Relaxed point defects in GaIn3O6 (R3)

Each is one defect in a periodic cell, named by the atoms that it adds and removes. Nearby atoms may have rearranged, and its site needn't be the most stable one. Unless it was free, the lattice is the bulk crystal's, which may come from another functional.

Ga in place of one O atom (Ga7In18O35, charge -1), loosely relaxed in r2SCAN:
60
Lattice="-2.6897 7.7644 -4.744 -5.3793 6.2115 4.744 5.3793 6.2115 4.744" pbc="T T T"
In -2.637 7.764 -2.757
O -0.779 4.453 -1.144
O -1.114 7.868 -1.088
O -3.477 9.054 -1.103
O -0.728 11.091 -1.136
O -3.79 12.502 -1.034
In 0.02 6.243 -0.383
In -2.67 10.821 -0.36
Ga 0.016 3.154 0.263
Ga -2.66 7.74 0.307
Ga -5.44 12.395 0.289
Ga 0.039 12.387 0.261
O 0.995 7.629 1.074
O 0.787 13.939 1.149
O 0.954 1.715 1.179
O -1.682 3.005 1.163
O 0.689 4.78 1.168
O -1.641 6.325 1.165
O -4.392 7.654 1.213
O -1.989 9.31 1.195
O -4.306 11.047 1.211
O 1.05 10.988 1.204
O -1.608 11.929 1.196
O -4.945 13.976 1.203
O -7.136 12.207 1.265
In -2.848 13.522 1.582
Ga -2.228 15.801 1.779
In 0.005 9.307 1.908
In -5.4 9.351 1.947
In -2.693 4.654 2.004
In 2.639 4.721 1.993
In -0.011 6.248 2.707
In -5.368 15.578 2.665
In -2.672 10.772 2.778
In 2.677 10.84 2.787
In 0.046 15.465 2.775
O -0.827 8.003 3.493
O -3.407 12.627 3.55
O -3.397 15.493 3.48
O -3.522 5.97 3.593
O 4.611 8 3.609
O -3.891 9.335 3.616
O 1.537 9.297 3.63
O -0.75 10.708 3.588
O 2.005 12.639 3.642
O -3.845 18.674 3.607
O 1.848 6.018 3.696
O -0.69 17.331 3.724
O -1.108 14.027 3.805
In -2.734 7.739 4.382
In 0.058 12.499 4.423
In 2.735 7.772 4.503
In -2.667 17.162 4.498
Ga -0.081 9.537 4.918
Ga -2.631 13.982 4.953
O -2.004 9.217 5.813
O 0.758 11.109 5.894
O -2.003 15.59 5.94
O -1.686 12.572 5.964
In -0.028 12.469 7.46

Ga in place of one O atom (Ga7In18O35, charge -3), loosely relaxed in r2SCAN:
60
Lattice="-2.6897 7.7644 -4.744 -5.3793 6.2115 4.744 5.3793 6.2115 4.744" pbc="T T T"
In -2.655 7.739 -2.798
O -0.792 4.445 -1.184
O -0.731 11.054 -1.153
O -1.132 7.774 -1.144
O -3.463 9.063 -1.13
O -3.752 12.539 -1.048
O -5.856 11.126 -0.94
In 0.032 6.187 -0.353
In -2.678 10.857 -0.389
Ga 0.014 3.104 0.24
Ga -2.649 7.729 0.248
Ga 0.059 12.438 0.242
Ga -5.387 12.399 0.336
O 0.968 1.66 1.144
O -1.899 9.329 1.085
O -7.146 12.204 1.145
O -1.65 3.026 1.165
O 0.695 4.676 1.154
O -1.639 6.326 1.15
O -4.374 7.68 1.176
O -4.252 11.017 1.234
O 1.086 11.113 1.165
O -1.646 12.057 1.157
O -4.84 13.967 1.197
O 0.772 13.979 1.182
O 1.027 7.339 1.264
In 0.175 9.263 1.496
Ga -2.198 16.125 1.742
In -2.698 13.718 1.831
In -5.384 9.348 1.944
In -2.666 4.659 2.028
In 2.65 4.681 1.983
In 2.707 10.89 2.629
In -2.616 10.751 2.705
In -5.321 15.523 2.663
In 0.009 6.248 2.756
In 0.013 15.468 2.797
O 1.567 9.291 3.313
O -0.883 8.045 3.358
O -0.719 10.723 3.514
O -3.509 5.985 3.603
O 4.574 7.992 3.619
O -3.867 9.321 3.575
O -3.394 12.552 3.583
O 1.994 12.626 3.611
O 1.888 5.989 3.699
O -1.148 13.95 3.763
O -3.981 15.231 4.245
In -2.648 17.006 4.199
In -2.716 7.733 4.385
In 0.064 12.455 4.438
In 2.629 7.834 4.55
Ga -0.002 9.36 4.549
Ga -2.664 13.929 5.015
O -2.014 9.165 5.816
O 0.819 11.159 5.916
O -1.928 15.58 5.855
O -1.663 12.547 5.961
In -0.016 12.466 7.468
O -1.166 10.94 8.347

Ga in place of one O atom (Ga7In18O35, charge +2, atomic moments summing to 0.8 μB), loosely relaxed in r2SCAN:
60
Lattice="-2.6897 7.7644 -4.744 -5.3793 6.2115 4.744 5.3793 6.2115 4.744" pbc="T T T"
In -2.795 7.824 -2.857
In -0.027 9.342 -2.005
O -0.878 4.324 -1.174
O -3.46 9.116 -1.114
O -0.714 11.104 -1.107
In -2.658 10.92 -0.358
Ga -0.467 7.358 -0.024
Ga -5.413 12.453 0.005
Ga -0.002 12.439 0.248
Ga 0.012 3.195 0.294
Ga -2.961 7.869 0.348
O 1.053 1.676 1.199
O -1.736 2.94 1.178
O -1.722 6.552 1.165
O -4.564 7.571 1.189
O 0.918 7.66 1.187
O -1.981 9.357 1.168
O -4.466 11.012 1.205
O 1.033 11.052 1.221
O -1.736 12.209 1.161
O -4.674 13.889 1.221
O 0.643 14.037 1.191
O 0.69 4.686 1.256
O -7.02 12.333 1.278
In -2.671 4.706 1.829
In -2.606 13.984 1.944
In -5.506 9.224 2.01
In 0.019 9.382 2.08
In 0.027 6.177 2.701
In -2.618 10.797 2.727
In 2.616 10.893 2.748
In -0.009 15.6 2.737
In -5.262 12.254 2.777
O -3.457 6.023 3.537
O -3.276 12.586 3.549
O -1.181 4.669 3.555
O 1.897 5.986 3.625
O -0.726 7.932 3.643
O -3.861 9.353 3.605
O 1.998 12.73 3.631
O -1.114 14.062 3.635
O -3.495 15.247 3.592
O -0.817 17.338 3.583
O 4.661 7.907 3.683
O 1.533 9.372 3.674
O -0.777 10.612 3.673
O -3.828 18.646 3.662
In -2.69 7.788 4.4
In 2.693 7.772 4.391
In -0.036 12.432 4.375
In -2.732 17.024 4.409
Ga -2.69 13.948 4.968
Ga 0.003 9.308 5.072
O 1.045 7.93 5.941
O -1.741 9.109 5.941
O 0.713 10.957 5.896
O -1.688 12.568 5.916
O -2.061 15.572 5.912
In -2.715 10.875 6.688
In -0.031 12.374 7.483

Ga in place of one O atom (Ga7In18O35, charge +4, atomic moments summing to 0.7 μB), loosely relaxed in r2SCAN:
60
Lattice="-2.6897 7.7644 -4.744 -5.3793 6.2115 4.744 5.3793 6.2115 4.744" pbc="T T T"
In -2.784 7.747 -3.184
In -0.053 9.162 -1.767
O -3.355 9.119 -1.388
O -0.723 4.433 -1.167
O -0.705 11.034 -1.143
In 0.086 6.195 -0.371
In -2.675 10.901 -0.43
Ga -2.787 7.778 -0.212
Ga -0.006 12.4 0.233
Ga -0.072 3.101 0.28
Ga -5.287 12.335 0.277
O -1.764 6.445 0.965
O -1.91 9.158 0.981
O -1.781 2.93 1.115
O 0.738 4.661 1.104
O 0.954 7.55 1.132
O -4.284 7.672 1.053
O -4.268 10.933 1.11
O 1.066 11.02 1.127
O -1.741 12.207 1.135
O -7.038 12.277 1.096
O 0.606 14.047 1.092
O 1.025 1.725 1.202
O -4.688 13.918 1.273
In -2.665 4.657 1.919
In -5.386 9.328 1.926
In 0.08 9.334 1.917
In -2.642 13.991 1.954
Ga -2.646 7.779 2.236
In 0.072 6.176 2.68
In 2.738 10.85 2.658
In -2.643 10.917 2.679
In 0.001 15.566 2.651
O -3.383 6.301 3.335
O -1.003 7.863 3.329
O -3.566 9.148 3.346
O 1.975 12.675 3.357
O -1.166 4.73 3.574
O 1.919 5.931 3.554
O 4.697 7.996 3.613
O 1.52 9.349 3.579
O -0.768 10.576 3.574
O -3.361 12.623 3.609
O -1.087 14.048 3.595
O -3.457 15.256 3.626
O -0.712 17.353 3.575
O -3.795 18.711 3.636
In 2.676 7.755 4.304
In 0.003 12.406 4.284
In -2.673 17.077 4.33
In -2.603 7.772 4.802
Ga 0.079 9.427 5.042
Ga -2.638 13.974 4.997
O 0.995 7.916 5.822
O 0.771 11.027 5.845
O -1.599 12.567 5.877
O -1.96 15.585 5.895
O -1.597 9.154 5.994
In -2.642 10.847 6.691
In -0.018 12.429 7.406

Ga in place of one O atom (Ga7In18O35, charge -2, atomic moments summing to 0.8 μB), loosely relaxed in r2SCAN:
60
Lattice="-2.6897 7.7644 -4.744 -5.3793 6.2115 4.744 5.3793 6.2115 4.744" pbc="T T T"
In -2.703 7.742 -2.82
In -0.035 9.251 -2.011
O -0.778 4.419 -1.156
O -1.165 7.709 -1.139
O -3.468 9.068 -1.149
O -0.735 11.061 -1.126
O -3.764 12.519 -1.065
O -5.88 11.112 -1.002
In -2.687 10.854 -0.378
In 0.061 6.166 -0.342
Ga 0.015 3.083 0.25
Ga -2.653 7.721 0.238
Ga -5.377 12.393 0.303
Ga 0.022 12.446 0.263
O -1.741 2.948 1.136
O -1.631 6.317 1.145
O -1.901 9.322 1.083
O -7.148 12.22 1.115
O 0.971 1.654 1.152
O 0.709 4.635 1.174
O -4.378 7.669 1.159
O -4.267 11.013 1.224
O 1.079 11.139 1.181
O -1.67 12.08 1.174
O -4.845 13.951 1.209
O 0.671 14.052 1.209
O 1.035 7.322 1.28
In 0.174 9.26 1.48
In -2.696 13.763 1.827
Ga -2.514 16.252 1.809
In -2.655 4.664 2.004
In -5.359 9.343 1.95
In 2.746 10.919 2.623
In -2.601 10.758 2.706
In -0.011 6.245 2.755
In -0.007 15.508 2.787
O 1.645 9.278 3.275
O -0.829 8.061 3.397
O -0.689 10.717 3.505
O -3.478 5.986 3.591
O 4.642 7.977 3.599
O -3.813 9.322 3.616
O -3.375 12.565 3.583
O 1.97 12.634 3.58
O 1.856 5.989 3.713
O -1.161 14.013 3.721
O -4.013 15.223 4.273
In -2.689 17.042 4.258
In -2.661 7.731 4.417
In 2.708 7.79 4.416
In 0.037 12.488 4.398
Ga 0.192 9.413 4.497
Ga -2.672 13.937 5.019
O 0.845 11.148 5.843
O -1.656 12.529 5.934
O -1.915 15.582 5.859
O -1.89 9.049 5.997
In -2.71 10.867 6.75
In 0.029 12.444 7.428
O -1.185 11.017 8.386

In in place of one O atom (Ga6In19O35, charge +1), relaxed in r2SCAN:
60
Lattice="-2.6897 7.7644 -4.744 -5.3793 6.2115 4.744 5.3793 6.2115 4.744" pbc="T T T"
In -2.614 7.749 -2.796
In -0.049 9.287 -2.03
O -0.678 11.083 -1.186
O -0.771 4.408 -1.11
O -1.119 7.77 -1.082
O -3.363 9.055 -1.123
O -3.795 12.495 -1.045
In 0.058 6.191 -0.357
In -2.618 10.83 -0.395
Ga -5.492 12.364 0.203
Ga 0.034 3.132 0.274
Ga -2.642 7.719 0.289
Ga 0.039 12.44 0.261
O 1.001 7.575 1.123
O -1.594 11.928 1.146
O 1.01 1.734 1.183
O -1.71 2.94 1.173
O 0.751 4.725 1.182
O -1.618 6.316 1.182
O -4.405 7.643 1.156
O -1.969 9.292 1.18
O 1.046 11.049 1.217
O -4.31 11.065 1.177
O -7.143 12.188 1.231
O -5.088 13.957 1.174
O 0.734 14.041 1.188
In -3.043 13.367 1.488
In 0.034 9.309 1.809
In -2.691 4.658 1.942
In -2.344 15.747 1.878
In -5.385 9.348 1.954
In 0.015 6.243 2.71
In -2.658 10.743 2.746
In 2.698 10.859 2.793
In 0.199 15.541 2.788
O -3.513 5.94 3.531
O -0.725 10.766 3.48
O -3.388 12.593 3.548
O -0.756 8.037 3.567
O 4.68 7.974 3.6
O -3.831 9.318 3.642
O 1.549 9.298 3.604
O 1.983 12.647 3.616
O -0.744 17.276 3.64
O 1.881 6.004 3.675
O -1.122 14.163 3.674
O -3.541 15.422 3.678
In 0.011 12.57 4.34
In -2.707 7.705 4.37
In 2.781 7.768 4.39
In -2.714 17.154 4.527
Ga -0.038 9.587 4.725
Ga -2.652 13.998 4.928
O 0.738 11.019 5.805
O -1.647 9.14 5.88
O -1.661 12.557 5.864
O -1.996 15.578 5.955
In -2.664 10.885 6.718
In -0.005 12.453 7.384
O -1.128 10.948 8.357

In in place of one O atom (Ga6In19O35, charge +3), loosely relaxed in r2SCAN:
60
Lattice="-2.6897 7.7644 -4.744 -5.3793 6.2115 4.744 5.3793 6.2115 4.744" pbc="T T T"
In -2.652 7.729 -2.763
In -0.049 9.282 -2.011
O -0.799 4.368 -1.058
O -1.123 7.766 -1.09
O -3.393 9.05 -1.12
O -0.699 11.075 -1.134
O -3.865 12.453 -1.115
In 0.028 6.174 -0.356
In -2.668 10.878 -0.392
Ga 0.022 3.094 0.302
Ga -2.662 7.744 0.295
Ga -0.002 12.425 0.258
Ga -5.327 12.47 0.313
O 0.983 7.554 1.134
O -1.997 9.372 1.134
O -4.379 10.987 1.129
O -1.74 12.197 1.112
O 1.055 1.68 1.188
O -1.796 2.872 1.187
O 0.697 4.693 1.21
O -1.637 6.342 1.18
O -4.415 7.56 1.201
O 0.715 14.021 1.172
O -4.641 14.074 1.177
O 1.022 11.084 1.28
O -7.008 12.237 1.291
In 0.005 9.303 1.692
In -2.661 13.84 1.939
In -2.633 4.679 1.969
In -5.383 9.301 2
In -2.406 16.538 2.056
In 0.001 6.23 2.72
In -2.738 10.835 2.665
In 0.16 15.448 2.782
In 2.668 10.836 2.923
O -0.779 10.821 3.389
O -0.837 8.022 3.469
O -0.886 17.176 3.506
O -3.498 5.891 3.638
O 1.886 5.994 3.65
O 1.487 9.244 3.6
O -3.83 9.361 3.641
O -3.401 12.643 3.595
O -1.175 14.067 3.639
O -3.771 18.587 3.594
O 4.706 7.939 3.652
O 1.949 12.632 3.659
O -3.51 15.461 3.654
In -2.741 7.722 4.361
In 2.775 7.747 4.358
In -0.006 12.507 4.41
Ga -0.198 9.507 4.484
In -2.678 17.15 4.76
Ga -2.66 13.961 5.04
O -1.669 9.228 5.816
O 0.709 10.787 5.875
O -1.636 12.537 5.923
O -2.013 15.534 6.034
In -2.714 10.885 6.724
In 0.005 12.399 7.466

In in place of one O atom (Ga6In19O35, charge +5), loosely relaxed in r2SCAN:
60
Lattice="-2.6897 7.7644 -4.744 -5.3793 6.2115 4.744 5.3793 6.2115 4.744" pbc="T T T"
In -2.688 7.777 -4.649
O -1.74 9.402 -3.467
In -2.565 7.914 -2.118
In 0.092 9.361 -1.935
O -0.764 4.458 -1.007
O -6.07 11.146 -0.954
O -0.714 11.072 -1.015
O -3.892 12.566 -0.991
O -3.509 9.161 -0.748
O -1.107 8.061 -0.587
In -2.695 11.027 -0.31
In -0.011 6.263 -0.152
Ga -0.014 3.201 0.388
Ga -5.291 12.419 0.439
Ga -0.03 12.405 0.389
Ga -2.799 7.537 0.51
O -4.512 7.676 1.149
O 1.09 11.051 1.231
O -4.694 14.086 1.245
O -1.72 2.912 1.29
O 0.683 4.727 1.32
O 1.037 7.558 1.329
O -4.251 11.017 1.313
O -1.738 12.188 1.287
O -7.084 12.452 1.331
O 0.898 13.988 1.32
O -1.675 6.363 1.398
In -2.678 14.018 1.991
In -2.708 4.635 2.089
In 2.654 4.656 2.06
In 0.209 9.308 2.053
In -5.361 9.372 2.072
In 2.767 10.871 2.776
In 0.025 15.589 2.844
In 0.057 6.237 2.882
In -2.801 11.013 2.969
O -0.847 10.553 3.483
O -3.657 6.103 3.61
O -1.132 14.028 3.603
O -3.699 18.734 3.644
O 4.621 7.847 3.656
O -0.703 8.018 3.65
O -3.846 9.351 3.715
O 1.577 9.408 3.693
O -3.54 12.771 3.657
O -3.438 15.311 3.691
O 1.96 5.951 3.78
O 2.028 12.576 3.797
In -0.037 12.359 4.103
In -2.622 7.798 4.444
In -2.649 17.046 4.449
In 2.652 7.822 4.49
Ga -2.675 14.001 5.035
Ga 0.007 9.31 5.067
O -1.734 12.434 5.717
O 0.776 10.93 5.785
O 1.062 7.934 5.997
O -1.735 9.167 5.98
O -1.936 15.597 5.987
In -0.077 12.41 6.979

In in place of one O atom (Ga6In19O35, charge -1), loosely relaxed in r2SCAN:
60
Lattice="-2.6897 7.7644 -4.744 -5.3793 6.2115 4.744 5.3793 6.2115 4.744" pbc="T T T"
In -2.565 7.731 -2.794
O -0.771 4.448 -1.15
O -0.704 11.097 -1.161
O -1.089 7.836 -1.093
O -3.387 9.054 -1.1
O -3.789 12.497 -1.029
In 0.041 6.222 -0.364
In -2.625 10.826 -0.368
Ga -5.496 12.369 0.188
Ga 0.026 3.152 0.254
Ga -2.637 7.736 0.291
Ga 0.055 12.398 0.257
O 1.012 7.58 1.11
O 0.851 13.932 1.137
O 0.961 1.729 1.168
O -1.669 3.005 1.166
O 0.691 4.758 1.176
O -1.626 6.326 1.16
O -4.379 7.679 1.187
O -1.958 9.293 1.198
O 1.059 10.989 1.19
O -4.288 11.106 1.196
O -1.573 11.904 1.188
O -7.138 12.155 1.204
O -5.091 13.953 1.182
In -3.077 13.302 1.556
In -2.218 15.627 1.69
In -2.685 4.668 1.948
In 0.046 9.287 1.886
In -5.385 9.374 1.93
In -0.001 6.242 2.716
In 0.185 15.469 2.74
In -5.38 15.574 2.662
In -2.615 10.709 2.789
In 2.69 10.843 2.762
O -3.519 5.949 3.549
O -0.815 8.002 3.496
O 4.632 8.003 3.592
O -3.887 9.318 3.596
O 1.559 9.3 3.593
O -0.699 10.746 3.551
O -3.382 12.545 3.582
O 2.022 12.645 3.617
O -3.489 15.378 3.609
O -0.718 17.283 3.631
O 1.873 5.998 3.677
O -1.091 14.118 3.78
In -2.729 7.725 4.366
In 0.059 12.562 4.376
In 2.758 7.766 4.462
In -2.697 17.116 4.456
Ga -0.052 9.613 4.892
Ga -2.634 13.997 4.933
O -1.966 9.222 5.782
O 0.773 11.152 5.844
O -1.667 12.584 5.917
O -1.986 15.592 5.938
In -2.724 10.937 6.712
In -0.027 12.478 7.424
O -1.131 10.903 8.315

In in place of one O atom (Ga6In19O35, charge -3), loosely relaxed in r2SCAN:
60
Lattice="-2.6897 7.7644 -4.744 -5.3793 6.2115 4.744 5.3793 6.2115 4.744" pbc="T T T"
In -2.695 7.727 -2.784
In -0.023 9.278 -2.049
O -0.793 4.422 -1.17
O -1.153 7.739 -1.12
O -3.469 9.045 -1.124
O -0.737 11.05 -1.113
O -3.748 12.549 -1.04
O -5.832 11.103 -0.917
In 0.056 6.16 -0.379
In -2.703 10.853 -0.39
Ga 0.016 3.096 0.256
Ga -2.659 7.711 0.265
Ga 0.025 12.452 0.262
Ga -5.369 12.406 0.351
O -1.633 6.3 1.129
O -1.909 9.33 1.068
O 0.944 1.643 1.157
O -1.669 3.008 1.174
O 0.709 4.657 1.165
O 1.023 7.318 1.213
O -4.369 7.683 1.193
O 1.097 11.137 1.169
O -1.659 12.06 1.152
O -7.131 12.204 1.185
O -4.838 13.966 1.233
O 0.724 13.999 1.212
In 0.179 9.26 1.297
O -4.25 11.022 1.252
In -2.664 13.763 1.812
In -5.371 9.351 1.946
In 2.663 4.682 2.014
In -2.637 4.668 2.063
In 0.013 6.227 2.712
In -2.604 10.761 2.7
In 2.71 10.887 2.66
In -0.001 15.471 2.802
O 1.613 9.194 3.124
O -0.942 8.008 3.259
O -0.68 10.743 3.445
O 4.593 8.006 3.622
O -3.84 9.328 3.603
O -3.371 12.557 3.577
O 1.968 12.601 3.628
O -3.49 5.977 3.661
O 1.863 6.003 3.697
O -1.131 13.95 3.754
Ga 0.081 9.263 4.231
O -3.969 15.236 4.213
In -2.655 17.079 4.325
In -2.706 7.733 4.423
In 2.661 7.821 4.522
In 0.047 12.429 4.487
Ga -2.651 13.925 5.003
O -1.908 15.579 5.843
O -2.015 9.108 5.929
O 0.84 11.202 6.015
O -1.659 12.546 5.964
In 0.303 8.639 6.482
In 0.009 12.481 7.512
O -1.195 11.01 8.401

In in place of one O atom (Ga6In19O35, charge +4, atomic moments summing to 0.7 μB), loosely relaxed in r2SCAN:
60
Lattice="-2.6897 7.7644 -4.744 -5.3793 6.2115 4.744 5.3793 6.2115 4.744" pbc="T T T"
In -2.664 7.724 -2.765
In -0.087 9.279 -2.004
O -1.133 7.761 -1.081
O -3.402 9.055 -1.133
O -0.687 11.087 -1.116
O -3.865 12.45 -1.11
O -0.802 4.353 -1.048
In -2.678 10.876 -0.385
In 0.012 6.166 -0.347
Ga 0.026 3.082 0.303
Ga -2.67 7.749 0.291
Ga -0.049 12.404 0.296
Ga -5.301 12.499 0.331
O 0.985 7.544 1.142
O -2.003 9.381 1.131
O -4.381 10.999 1.135
O -1.781 12.245 1.127
O 0.704 14.001 1.149
O 1.058 1.672 1.187
O -1.816 2.849 1.168
O 0.672 4.679 1.225
O -1.642 6.348 1.181
O -4.425 7.565 1.183
O -4.622 14.111 1.179
O 1.024 11.078 1.27
O -6.971 12.249 1.317
In -0.001 9.291 1.673
In -2.601 4.67 1.968
In -5.366 9.312 2.005
In -2.711 13.865 2.029
In 0.005 6.222 2.733
In -2.727 10.843 2.668
In 0.147 15.461 2.759
In 2.653 10.829 3.003
O -0.756 10.81 3.363
O -0.827 8.004 3.472
O -0.905 17.148 3.471
O -3.641 18.477 3.475
O -3.482 5.878 3.638
O 1.92 5.964 3.637
O 1.5 9.196 3.592
O -3.824 9.371 3.642
O -3.403 12.623 3.642
O 1.94 12.643 3.645
O -1.191 14.083 3.605
O -3.5 15.449 3.59
O 4.742 7.927 3.653
In -2.745 7.722 4.34
In 2.814 7.719 4.317
In -0.017 12.515 4.376
Ga -0.169 9.484 4.452
In -2.618 17.104 4.865
Ga -2.658 13.923 5.069
O -1.688 9.247 5.751
O 0.766 10.798 5.787
O -1.616 12.517 5.921
O -2.011 15.481 6.068
In -2.741 10.892 6.707
In 0.055 9.14 6.972
In 0.039 12.418 7.443

In in place of one O atom (Ga6In19O35, charge -2, atomic moments summing to 0.8 μB), loosely relaxed in r2SCAN:
60
Lattice="-2.6897 7.7644 -4.744 -5.3793 6.2115 4.744 5.3793 6.2115 4.744" pbc="T T T"
In -2.709 7.731 -2.776
In -0.045 9.283 -2.047
O -0.792 4.401 -1.154
O -1.152 7.744 -1.118
O -3.48 9.045 -1.112
O -0.739 11.058 -1.092
O -3.779 12.527 -1.061
O -5.933 11.108 -0.972
In 0.046 6.151 -0.395
In -2.702 10.866 -0.387
Ga 0.015 3.092 0.268
Ga -2.667 7.719 0.266
Ga -5.362 12.419 0.331
Ga 0.007 12.459 0.269
O -1.639 6.302 1.11
O -1.919 9.354 1.062
O 0.967 1.643 1.166
O -1.694 2.983 1.185
O 0.704 4.655 1.177
O 1.017 7.324 1.18
O -4.375 7.622 1.208
O -4.279 11.016 1.219
O 1.09 11.152 1.183
O -1.699 12.146 1.158
O -7.107 12.219 1.205
O -4.747 13.986 1.223
O 0.708 14.018 1.199
In 0.172 9.265 1.255
In -2.66 13.832 1.942
In -2.618 4.688 2.049
In 2.656 4.678 2.016
In -5.352 9.331 1.958
In 0.017 6.207 2.691
In -2.605 10.769 2.685
In 2.715 10.894 2.691
In 0.003 15.472 2.794
O 1.629 9.179 3.065
O -0.954 7.976 3.216
O -0.677 10.725 3.432
O 4.618 7.997 3.63
O -3.828 9.34 3.609
O -3.368 12.558 3.587
O 1.95 12.597 3.647
O -3.865 18.729 3.648
O -3.474 5.981 3.676
O 1.865 6.005 3.689
O -1.136 13.935 3.74
Ga 0.089 9.211 4.137
O -3.922 15.273 4.174
In -2.692 7.751 4.424
In -2.662 17.079 4.398
In 2.677 7.83 4.48
In 0.034 12.388 4.508
Ga -2.64 13.926 5.045
O -1.886 15.573 5.845
O -1.961 9.116 5.96
O -1.644 12.54 5.98
O 0.793 11.082 6.081
In 0.287 8.752 6.441
In 0.016 12.464 7.541
